Relaxed point defects in Nb4MoO13 (Pm)

Each is one defect in a periodic cell, named by the atoms that it adds and removes. Nearby atoms may have rearranged, and its site needn't be the most stable one. Unless it was free, the lattice is the bulk crystal's, which may come from another functional.

One interstitial He atom (HeMo5Nb20O65), relaxed in r2SCAN with the lattice free:
91
Lattice="-17.0721 -3.7793 -0.0084 17.0843 11.338 -3.942 17.0964 0 -7.8925" pbc="T T T"
Nb 16.977 7.535 -11.644
O 23.582 5.647 -9.904
O 17.141 7.535 -9.856
O 23.581 9.426 -9.903
O 27.456 9.426 -9.939
O 13.058 3.757 -9.82
O 13.059 7.536 -9.82
O 21.102 7.526 -9.785
Nb 10.448 1.867 -8.173
Nb 10.447 5.646 -8.173
Nb 6.651 1.868 -8.12
Nb 23.722 9.426 -8.112
O 8.488 1.868 -7.951
O 8.487 5.647 -7.951
O 6.056 -0.022 -7.893
O 10.892 -0.023 -7.921
O 4.329 1.869 -7.853
O 12.577 1.867 -7.899
O 17.284 1.867 -7.925
O 6.056 3.757 -7.892
O 10.892 3.757 -7.922
O 12.576 5.646 -7.899
O 17.281 5.645 -7.927
O 10.892 7.536 -7.922
O 17.265 9.425 -7.917
O 4.325 -1.912 -7.847
O 15.015 -0.023 -7.83
O 15.015 3.755 -7.831
O 19.282 3.762 -7.791
O 15.013 7.529 -7.828
O 19.279 7.533 -7.788
O 21.396 9.426 -7.845
Nb 13.177 -0.023 -7.656
Nb 13.177 3.756 -7.657
Nb 16.964 3.756 -7.694
Nb 13.175 7.535 -7.656
Nb 16.961 7.533 -7.692
Mo 3.895 -0.02 -7.557
Mo 20.964 7.536 -7.548
O 6.497 1.867 -5.961
O 10.372 1.867 -5.997
O 6.496 5.645 -5.962
O 10.372 5.647 -5.997
O 0.055 -0.022 -5.914
O 13.047 3.757 -5.87
O 13.045 7.536 -5.869
O 17.131 7.531 -5.905
He 2.086 -1.912 -5.811
O 4.018 -0.013 -5.842
O 4.014 3.755 -5.841
O 21.087 11.315 -5.833
Nb 6.639 1.866 -4.169
Nb 10.435 1.867 -4.222
Nb 6.639 5.645 -4.17
Nb 10.435 5.647 -4.223
Nb 10.435 9.426 -4.222
O -4.507 -1.912 -3.957
O 0.199 1.868 -3.984
O 8.476 1.866 -4
O 10.88 3.757 -3.972
O 0.197 5.646 -3.986
O 8.476 5.645 -4.001
O 10.879 7.537 -3.971
O -2.071 -0.016 -3.886
O 6.043 -0.023 -3.941
O 4.314 1.867 -3.9
O -2.069 3.757 -3.887
O 6.044 3.755 -3.941
O 4.317 5.643 -3.904
O 12.564 5.647 -3.948
O 2.198 7.53 -3.85
O 6.044 7.535 -3.943
O 12.565 9.426 -3.948
O 2.195 -0.022 -3.845
Nb -0.119 3.756 -3.751
O 2.196 3.757 -3.848
Nb -3.91 -0.022 -3.714
Nb -0.123 -0.021 -3.749
Nb 13.165 7.537 -3.706
Mo 3.879 -0.022 -3.606
Mo 3.88 3.756 -3.606
Mo 3.883 7.533 -3.607
O -6.711 -1.912 -2.055
O -6.712 1.867 -2.055
O -10.589 -1.913 -2.019
O 0.046 -0.019 -1.962
O 0.047 3.756 -1.964
O -4.04 -0.023 -1.927
O 4.001 3.757 -1.891
Nb -10.447 -1.912 -0.227
O -8.609 -1.912 -0.059
